Relaxed crystal structures

La2CoIrO6 (P21/c), relaxed in HSE06:
{"group": "P2_1/c", "cell": {"a": 5.483, "b": 5.834, "c": 9.511, "beta": 124.73}, "sites": [["La", "4e", 0.2293, 0.0589, 0.748], ["Co", "2a", 0, 0, 0], ["Ir", "2d", 0.5, 0, 0.5], ["O", "4e", 0.1579, 0.2001, 0.4525], ["O", "4e", 0.2659, 0.7072, 0.4551], ["O", "4e", 0.3412, 0.0258, 0.2547]]}
